Relaxed structures: amorphous Ti33Nb31Si30Ta6 oxide

A learned potential made each cell by melting and quenching, and DFT then relaxed it at 0 K.

A cell of the glass, with its volume free (Nb10O68Si9Ta2Ti10), relaxed in r2SCAN+rVV10:
99
Lattice="11.1122 0 0 0 11.1122 0 0 0 11.1122" pbc="T T T"
O 8.656 2.295 0.134
Ta 4.949 10.925 0.088
O 9.634 10.035 0.168
Nb 6.924 3.36 0.439
Nb 9.85 0.993 0.539
O 0.273 2.105 0.692
Nb 9.199 8.124 0.736
O 10.217 6.56 0.775
O 3.487 0.816 1.03
O 6.05 1.384 1.095
O 5.134 3.719 1.08
Si 0.886 3.507 1.245
O 3.763 7.559 1.562
O 5.311 9.884 1.649
Nb 4.049 2.377 1.83
O 8.434 0.525 2.042
O 2.342 3.26 1.96
O 10.799 4.192 2.1
O 7.815 8.953 2.147
O 10.845 0.043 2.215
O 7.806 3.472 2.221
O 10.108 8.64 2.623
Si 6.33 9.297 2.725
Ti 6.715 1.183 2.99
Ti 9.202 4.36 2.973
Si 4.081 7.593 3.14
Ti 9.158 10.241 3.068
O 8.517 6.08 3.189
O 4.97 1.909 3.373
O 5.651 8.005 3.404
Si 0.365 0.537 3.639
O 0.619 2.112 3.737
O 6.69 10.587 3.682
O 3.812 6.169 3.872
O 3.156 8.676 3.898
Nb 9.529 7.348 4.127
O 11.078 6.499 4.17
O 1.535 10.748 4.247
O 7.692 1.859 4.324
O 10.119 0.15 4.513
O 9.553 3.681 4.625
O 1.829 4.582 4.582
O 8.753 9.222 4.744
Si 2.852 5.722 5.089
Ti 1.932 9.178 5.126
Ti 0.676 3.299 5.158
O 2.021 7.01 5.725
O 0.101 8.801 5.66
Nb 8.593 2.348 5.918
O 9.393 6.973 6.038
O 1.898 2.376 6.147
O 3.772 5.102 6.274
Ta 9.693 10.142 6.252
O 10.576 2.331 6.431
O 6.889 3.198 6.375
O 8.524 0.548 6.507
Nb 0.138 6.755 6.479
O 0.141 4.825 6.652
O 2.598 9.733 6.678
O 0.026 10.994 7.264
Ti 1.053 1.458 7.459
Si 3.956 4.613 7.777
O 4.321 2.993 7.902
O 8.783 3.162 7.861
O 9.283 9.381 7.905
Ti 10.506 3.834 8.125
Nb 6.878 3.882 8.145
O 4.927 9.598 8.15
O 0.348 7.129 8.203
O 2.631 0.916 8.411
O 5.35 5.227 8.395
O 7.823 5.447 8.482
O 7.115 7.997 8.546
Nb 3.023 9.508 8.534
O 0.641 2.685 8.725
O 2.6 4.848 8.655
O 3.01 7.775 8.791
Si 3.73 1.947 9.041
Si 5.956 8.925 9.196
Nb 10.468 9.961 9.334
O 10.427 5.044 9.404
O 1.153 9.792 9.366
O 6.674 2.827 9.638
Ti 6.841 6.535 9.648
O 4.835 1.006 9.685
O 10.189 0.667 9.761
O 5.262 7.634 10.05
O 10.111 8.107 10.052
Ti 0.048 6.554 10.236
O 3.209 2.924 10.273
Si 2.686 4.473 10.256
O 6.428 10.05 10.261
O 3.647 9.679 10.53
O 3.704 5.565 10.848
O 1.615 7.207 10.821
Ti 3.443 7.383 10.893
O 7.097 5.055 10.988
O 1.27 4.507 11.08
O 7.71 7.463 11.063

A cell of the glass, with its volume free (Nb10O70Si10Ta2Ti10), relaxed in r2SCAN+rVV10:
102
Lattice="11.2618 0 0 0 11.2618 0 0 0 11.2618" pbc="T T T"
Ti 0.859 10.841 0.012
O 6.3 4.808 0.133
O 1.321 6.995 0.18
O 4.874 2.373 0.442
Ti 7.239 9.328 0.401
O 1.994 0.818 0.617
Ti 5.899 0.806 0.608
O 7.661 0.056 0.733
O 9.709 6.666 0.731
O 2.361 3.479 0.833
O 8.995 9.232 0.841
Si 6.498 6.263 0.881
Si 5.734 3.576 1.065
O 7.047 2.576 1.409
O 5.098 6.813 1.431
Nb 9.522 10.968 1.427
O 9.365 3.845 1.612
Si 1.15 6.744 1.784
O 0.152 10.258 1.757
O 0.416 5.277 2.031
O 7.534 5.948 2.131
O 6.556 9.215 2.088
O 5.337 0.31 2.242
Nb 9.391 5.639 2.168
Si 8.419 2.718 2.309
Ti 1.571 3.798 2.343
O 5.026 4.289 2.318
O 9.287 1.381 2.351
O 2.612 6.744 2.407
O 0.167 7.784 2.509
Ti 4.222 5.906 2.766
O 0.93 2.356 3.187
Nb 5.804 10.203 3.545
O 9.337 10.176 3.484
O 2.732 4.483 3.631
O 7.945 3.315 3.736
Nb 0.06 9.344 3.676
O 4.309 9.177 3.812
O 9.746 5.92 4
O 7.294 0.679 4.232
O 1.844 9.286 4.173
O 5.004 6.421 4.279
O 0.145 11.187 4.332
O 5.085 2.237 4.484
O 7.168 9.545 4.731
Si 8.312 10.722 4.694
Nb 0.757 1.531 4.915
Ti 6.89 2.566 5
O 10.832 8.211 5.117
O 2.461 0.434 5.25
O 10.422 2.418 5.325
Si 2.347 4.465 5.257
O 0.952 5.28 5.439
Ti 10.738 6.396 5.401
Nb 3.242 9.805 5.401
O 4.753 11.034 5.398
Ti 3.97 1.577 5.646
O 2.26 2.851 5.598
O 6.205 4.137 5.807
Nb 5.403 5.752 6.013
O 3.543 5.076 6.081
O 7.073 6.687 6.141
O 9.026 11.085 6.103
O 3.913 8.297 6.409
O 7.962 2.36 6.486
O 9.634 6.24 6.789
O 0.304 0.941 6.983
O 1.953 9.856 6.964
Nb 9.679 2.001 7.104
O 8.502 8.612 7.14
O 4.657 2.094 7.248
Si 8.242 7.024 7.184
O 6.67 10.764 7.566
O 4.914 6.35 7.804
Si 3.999 7.669 7.925
O 10.398 3.494 7.992
Ta 8.533 10.296 7.982
Nb 0.854 10.761 8.143
O 10.505 9.923 8.187
O 9.152 0.846 8.487
O 3.907 11.235 8.542
O 2.523 7.453 8.561
O 7.862 6.62 8.697
Si 4.393 1.543 8.755
O 4.833 8.72 8.848
O 0.677 5.557 9.055
Nb 5.627 10.393 9.092
Si 10.926 4.298 9.328
O 3.292 2.476 9.47
O 10.341 7.606 9.519
O 1.212 0.683 9.593
O 5.737 1.161 9.633
O 7.638 9.768 9.645
Ta 0.971 7.386 9.673
O 9.587 4.936 10
O 1.145 9.395 9.991
Ti 8.957 6.625 10.153
O 0.434 3.217 10.253
Ti 1.947 2.265 10.665
O 5.548 10.315 11.075
O 10.418 0.286 11.158
O 7.238 7.356 11.18

A cell of the glass, with its volume free (Nb10O70Si9Ta2Ti11), relaxed in r2SCAN+rVV10:
102
Lattice="11.2649 0 0 0 11.2649 0 0 0 11.2649" pbc="T T T"
O 6.815 5.57 0.225
O 1.356 10.373 0.27
O 0.717 4.604 0.413
O 6.831 10.717 0.457
O 3.421 6.198 0.56
Ti 8.208 6.63 0.697
O 8.451 8.604 0.766
Si 6.463 4.157 0.932
O 9.555 5.465 0.861
O 5.714 8.502 0.922
Si 11.101 10.495 0.856
Nb 1.775 2.774 0.987
O 3.085 1.523 1.057
Ti 1.402 8.311 1.156
O 8.632 1.425 1.264
O 4.945 4.139 1.39
O 11.027 9.027 1.567
O 3.113 8.943 1.678
Si 3.867 5.247 1.811
Ti 7.179 9.604 1.779
O 10.956 0.355 2.007
O 7.401 3.996 2.23
O 2.646 4.301 2.265
O 1.367 6.962 2.362
O 7.825 6.98 2.567
Nb 4.518 8.226 2.563
O 0.78 2.72 2.651
Ta 9.373 0.854 2.946
O 4.504 6.328 2.86
O 8.286 10.643 2.948
O 5.963 9.387 3.259
O 10.405 6.333 3.646
O 8.774 2.465 3.807
Si 7.613 3.592 3.771
Si 0.738 6.621 3.808
Ti 1.757 3.57 3.963
Ti 8.702 6.581 4.048
O 3.369 2.58 4.097
O 3.817 8.737 4.292
O 6.266 2.937 4.407
O 1.442 5.315 4.418
O 8.076 4.911 4.609
O 4.948 0.374 4.688
O 10.177 0.45 4.774
O 0.95 7.924 4.75
O 8.771 8.183 5.059
Nb 4.731 2.212 5.251
Nb 5.04 9.831 5.27
O 1.197 2.95 5.598
O 6.147 8.261 5.897
O 4.309 3.861 6.201
O 6.761 10.542 6.322
Ti 0.944 8.377 6.48
Nb 7.822 8.772 6.529
Nb 10.312 0.248 6.577
O 0.254 10.075 6.583
O 3.033 1.409 6.73
O 4.074 10.16 6.776
O 8.672 1.758 6.945
Si 1.64 2.289 6.991
O 5.829 1.625 7.055
O 6.673 4.43 7.11
O 11.187 7.072 7.21
O 2.547 8.142 7.234
O 9.528 5.005 7.309
O 8.937 10.364 7.284
O 0.319 1.407 7.434
Nb 8.321 3.613 7.416
Si 5.084 4.647 7.37
O 4.805 6.238 7.376
O 8.22 7.318 7.628
Ti 7.014 0.493 7.715
Ti 3.806 0.252 8.085
O 2.05 3.306 8.199
Ti 3.7 7.298 8.319
Ta 9.852 6.63 8.46
O 4.624 4.002 8.79
O 5.531 11.041 8.859
O 10.287 8.541 9.029
O 2.492 10.817 9.009
O 2.644 6.056 9.084
O 8.214 3.454 9.177
Si 3.286 3.237 9.28
O 7.358 9.376 9.344
O 8.011 0.838 9.43
O 3.628 1.664 9.519
O 4.641 8.35 9.513
O 10.676 5.391 9.679
O 8.74 7.086 10.178
Nb 8.966 9.137 10.185
Nb 5.519 9.752 10.455
Ti 2.499 0.419 10.735
O 2.802 3.847 10.704
Ti 2.028 5.776 10.742
Nb 8.318 2.058 10.765
O 1.083 1.685 10.873
O 1.172 7.397 10.907
O 9.935 3.101 10.963
O 9.97 10.631 10.96
Si 10.473 4.613 11.096
O 4.118 10.656 11.101
O 6.701 2.887 11.215

A cell of the glass, with its volume free (Nb9O67Si10TaTi11), relaxed in r2SCAN+rVV10:
98
Lattice="11.1689 0 0 0 11.1689 0 0 0 11.1689" pbc="T T T"
O 8.47 8.277 0.007
Si 9.276 9.642 0.086
Nb 8.385 3.183 0.407
Si 2.684 0.679 0.834
O 4.311 0.503 0.876
O 4.926 4.262 0.911
O 2.145 7.589 0.866
O 2.171 5.051 1.021
Ti 1.156 9.164 1.092
O 2.29 2.098 1.484
Ti 3.197 3.669 1.486
O 9.082 10.312 1.534
O 8.866 1.756 1.556
O 7.689 4.389 1.668
O 1.968 10.676 1.668
Nb 6.156 5.52 1.818
O 6.527 7.323 1.754
Si 2.425 6.377 1.918
O 6.746 0.303 2.033
Si 5.174 11.135 2.164
Si 8.345 0.367 2.257
O 3.986 6.594 2.428
O 4.912 9.565 2.414
O 0.259 8.716 2.529
O 1.446 6.413 3.206
O 3.209 4.01 3.258
O 4.605 0.805 3.429
Ti 4.343 8.164 3.429
O 6.094 5.171 3.612
O 8.808 0.236 3.807
O 10.839 4.065 3.765
O 2.731 8.553 3.999
Nb 0.777 7.884 4.227
O 10.263 7.018 4.422
O 5.512 7.773 4.795
O 0.323 1.355 4.949
Si 3.208 3.96 4.893
Si 4.506 1.111 4.996
O 11.065 9.689 4.963
Nb 10.153 0.077 5.147
O 3.976 2.595 5.247
Nb 11.113 3.266 5.242
O 9.133 2.585 5.27
O 4.118 5.171 5.485
Ti 5.931 5.259 5.476
O 8.318 5.367 5.468
O 8.054 7.995 5.469
O 1.746 3.915 5.581
Si 9.137 6.777 5.565
O 3.439 0.119 5.739
O 5.922 0.982 5.776
Si 6.532 8.021 6.041
O 1.242 7.389 6.079
O 6.449 3.755 6.226
Ti 8.367 3.658 6.428
O 9.524 0.106 6.906
O 6.333 6.575 6.865
O 6.236 9.295 6.919
O 9.931 6.865 6.969
O 10.267 3.889 7.07
Si 3.238 0.225 7.34
Ti 6.218 1.386 7.533
O 7.946 2.155 7.608
O 2.618 1.684 7.792
Ta 0.498 7.221 7.797
O 2.115 10.335 7.828
O 4.675 0.047 8.081
O 8.27 4.835 8.413
O 11.086 8.903 8.392
O 7.125 0.078 8.502
O 5.252 2.494 8.605
Nb 8.995 0.77 8.69
O 4.22 8.732 8.744
Ti 5.773 9.646 8.711
O 2.102 7.019 8.837
Nb 6.833 5.992 8.918
O 11.039 0.56 8.991
O 5.212 5.054 8.963
Nb 10.182 4.248 9.107
O 10.963 5.887 9.053
O 6.822 7.882 9.074
O 0.653 3.306 9.321
Nb 0.917 10.234 9.272
Ti 2.105 2.289 9.405
O 9.241 2.341 9.756
Ti 5.146 3.557 10.013
Ti 3.283 7.866 10.012
O 8.873 10.71 10.114
O 3.35 3.167 10.412
O 2.064 0.738 10.457
O 2.221 9.421 10.453
O 6.054 9.662 10.609
O 6.769 2.9 10.75
O 6.965 5.891 10.764
O 9.617 4.481 10.923
O 4.714 7.256 10.886
O 10.925 9.543 11.023
Ti 6.582 8.014 11.084

A cell of the glass, with its volume free (Nb10O68Si9Ta2Ti10), relaxed in r2SCAN+rVV10:
99
Lattice="11.1867 0 0 0 11.1867 0 0 0 11.1867" pbc="T T T"
O 6.672 4.135 0.078
O 3.225 5.778 0.219
Ti 6.178 8.258 0.205
O 3.743 3.109 0.345
Si 9.879 4.435 0.612
O 0.719 9.737 0.763
O 6.033 9.982 0.827
O 9.35 10.152 0.839
Si 10.777 10.918 0.915
O 11.001 5.393 1.223
Ti 1.616 5.784 1.259
O 6.448 1.568 1.552
Nb 5.086 0.215 1.677
Nb 6.952 3.429 1.683
O 8.849 3.777 1.715
O 6.422 7.457 1.816
O 3.584 1.37 2.193
Ti 3.462 3.134 2.249
O 2.053 4.3 2.173
O 10.979 0.583 2.262
O 5.133 3.891 2.335
O 1.837 7.09 2.505
Si 7.148 6.848 3.102
O 6.818 5.26 3.161
O 8.768 6.918 3.237
O 4.779 10.49 3.229
O 7.04 2.807 3.849
O 2.086 0.113 3.877
Nb 0.416 0.958 4.008
O 11.099 6.136 3.971
Si 1.309 6.942 4.039
O 1.163 2.71 4.197
Ti 5.544 4.246 4.241
O 3.804 3.432 4.297
O 6.652 7.631 4.44
O 9.795 1.893 4.505
Si 9.595 6.224 4.451
O 1.077 8.373 4.737
O 9.085 4.731 4.833
O 2.214 5.827 4.819
Ti 3.526 10.485 4.762
O 3.941 8.55 4.97
Nb 8.457 2.99 5.085
O 4.963 5.736 5.188
O 11.132 10.783 5.24
Nb 2.11 3.986 5.307
O 4.437 0.572 5.638
O 9.511 7.063 5.847
Nb 5.323 7.685 5.754
O 6.403 3.94 5.914
Si 0.862 9.552 5.869
O 2.319 10.166 6.198
O 2.309 2.128 6.566
O 0.763 4.097 6.616
O 6.003 9.147 6.711
O 3.385 4.419 6.817
O 8.406 2.572 6.905
O 0.058 8.945 7.113
Ti 3.86 1.329 7.182
Nb 5.173 4.761 7.158
O 8.579 9.18 7.448
O 5.392 6.613 7.491
O 6.898 0.62 7.603
Nb 9.806 7.711 7.573
O 5.131 2.623 7.694
Ti 1.409 3.104 8.075
Ta 7.035 10.028 8.109
O 0.059 6.596 8.265
O 4.112 11.058 8.319
Nb 7.302 2.299 8.498
O 7.002 4.267 8.514
O 8.432 6.694 8.5
O 0.021 2.132 8.657
O 2.783 6.743 8.772
O 2.903 2.177 8.987
O 4.528 4.69 9.205
Si 1.318 6.141 9.156
O 1.403 4.534 9.271
O 5.795 9.338 9.405
O 2.107 9.493 9.508
O 8.777 2.06 9.626
Ti 7.555 5.649 9.706
O 8.137 10.494 9.664
O 10.232 8.882 9.801
Nb 3.933 9.984 9.842
O 6.005 1.896 9.924
Ta 4.399 2.915 9.861
Si 10.367 2.006 10.031
Ti 4.096 6.457 10.061
O 6.04 6.581 10.297
Ti 0.775 8.755 10.447
O 1.032 6.921 10.639
Si 8.893 9.457 10.622
O 9.002 5.245 10.698
O 10.841 0.648 10.767
O 4.182 8.242 10.843
O 7.958 8.189 10.918
O 10.641 3.202 11.064
O 3.915 0.036 11.185

A cell of the glass, with its volume free (Nb10O70Si10Ta2Ti10), relaxed in r2SCAN+rVV10:
102
Lattice="11.2302 0 0 0 11.2302 0 0 0 11.2302" pbc="T T T"
O 5.673 9.347 0.001
O 1.772 8.511 0.191
Ti 9.132 1.347 0.27
O 7.953 2.872 0.347
O 2.581 4.742 0.341
O 8.631 8.095 0.36
O 5.377 4.054 0.492
O 5.683 0.601 0.619
O 10.73 0.752 0.898
Nb 4.208 5.54 1.062
O 8.188 5.681 1.242
Nb 7.06 4.126 1.321
Si 2.447 8.355 1.647
Si 8.76 7.136 1.681
O 3.4 9.652 1.762
O 3.357 7.058 1.861
Nb 5.012 10.543 1.894
O 10.367 7.132 1.987
O 8.628 0.996 2.175
O 2.114 2.466 2.298
O 5.648 5.569 2.484
O 10.205 9.649 2.536
Ti 10.516 0.164 2.62
O 9.85 3.375 2.574
O 1.333 8.377 2.778
O 7.114 3.196 2.912
O 4.231 0.599 3.006
O 7.992 7.762 2.954
Si 10.982 8.287 2.952
O 6.104 9.671 3.014
O 1.078 0.066 3.1
O 3.425 4.716 3.114
Ti 2.505 1.043 3.448
Si 2.211 3.686 3.357
Ti 8.639 2.262 3.499
O 0.817 4.417 3.689
Si 10.446 4.28 3.787
O 9.761 5.707 4.007
Ti 4.918 5.404 4.212
O 9.907 0.942 4.319
O 10.777 8.034 4.535
Nb 7.266 8.736 4.458
O 2.596 2.677 4.614
O 5.762 7.126 4.647
O 8.187 10.29 4.643
O 9.741 3.396 4.996
O 5.58 3.915 5.005
O 3.33 8.848 5.033
O 7.599 2.112 5.227
O 2.642 0.332 5.386
O 3.757 6.085 5.62
Nb 9.887 6.765 5.62
O 8.33 7.846 5.753
Ti 9.01 0.272 5.885
Si 6.169 2.666 5.895
Ti 4.643 7.909 5.919
O 5.969 9.297 5.924
Si 2.714 10.022 5.999
O 5.079 1.496 6.232
O 8.487 5.393 6.321
O 11.136 5.377 6.355
Ta 2.818 2.102 6.542
O 1.297 9.581 6.561
Nb 8.713 3.636 6.671
O 10.086 10.432 6.705
O 7.387 0.083 6.884
O 3.553 3.787 6.866
O 1.084 2.446 6.991
O 3.9 10.082 7.128
O 9.615 1.774 7.217
O 6.898 3.318 7.223
O 10.719 7.505 7.296
Nb 5.676 10.935 7.352
Nb 3.516 5.601 7.606
O 4.738 7.094 7.722
Ti 11.113 9.252 7.712
O 1.861 6.262 7.947
O 9.944 4.097 8.109
Ti 0.057 5.639 8.136
O 3.153 1.155 8.165
Nb 10.892 2.364 8.525
O 6.098 9.658 8.786
O 5.74 0.862 8.948
O 9.465 9.141 8.946
O 0.804 0.998 9.209
O 0.986 9.31 9.151
O 0.975 4.048 9.31
O 3.588 4.648 9.251
O 7.07 7.297 9.343
O 10.122 6.324 9.471
Si 2.379 1.01 9.594
O 3.591 8.547 9.553
Nb 8.845 7.669 9.765
Ti 5.333 8.035 9.813
O 9.868 2.193 10.026
Si 2.276 9.309 10.097
Si 2.411 3.937 10.158
Ta 6.386 10.97 10.315
O 2.701 2.358 10.434
O 2.762 10.871 10.371
O 8.192 0.005 10.621
O 4.918 6.63 10.958
